Relaxed crystal structures

Hg4Te3Se (Pmn21), relaxed in r2SCAN+rVV10:
{"group": "Pmn2_1", "cell": {"a": 9.084, "b": 7.853, "c": 7.461}, "sites": [["Hg", "2a", 0, 0.1489, 0], ["Hg", "2a", 0, 0.8268, 0.4817], ["Hg", "4b", 0.2422, 0.6688, 0.006], ["Te", "2a", 0, 0.1616, 0.6225], ["Te", "4b", 0.2481, 0.3293, 0.1262], ["Se", "2a", 0, 0.8292, 0.1235]]}

Hg4Te3Se (I-42m), relaxed in r2SCAN+rVV10:
{"group": "I-42m", "cell": {"a": 6.434, "c": 12.845}, "sites": [["Se", "2a", 0, 0, 0], ["Te", "2b", 0, 0, 0.5], ["Te", "4d", 0, 0.5, 0.25], ["Hg", "8i", 0.2402, 0.2402, 0.1211]]}

Ag4TeSe2 (P1), relaxed in r2SCAN+rVV10:
{"group": "P1", "cell": {"a": 6.598, "b": 6.158, "c": 8.809, "alpha": 113.75, "beta": 99.42, "gamma": 99.09}, "sites": [["Ag", "1a", 0, 0, 0], ["Ag", "1a", -0.0846, 0.1573, 0.4831], ["Ag", "1a", -0.0277, 0.4857, 0.9983], ["Ag", "1a", 0.0764, 0.6968, 0.5683], ["Ag", "1a", 0.4479, 0.1046, 0.0552], ["Ag", "1a", 0.601, 0.6616, 0.9063], ["Ag", "1a", 0.2734, 0.4992, 0.2881], ["Ag", "1a", 0.5532, 0.386, 0.5406], ["Te", "1a", 0.4248, 0.1091, 0.7408], ["Te", "1a", 0.6005, 0.7812, 0.2434], ["Se", "1a", 0.1623, 0.4609, 0.7714], ["Se", "1a", 0.2376, 0.0638, 0.2849], ["Se", "1a", 0.7454, 0.8473, 0.7069], ["Se", "1a", 0.8363, 0.4556, 0.2444]]}
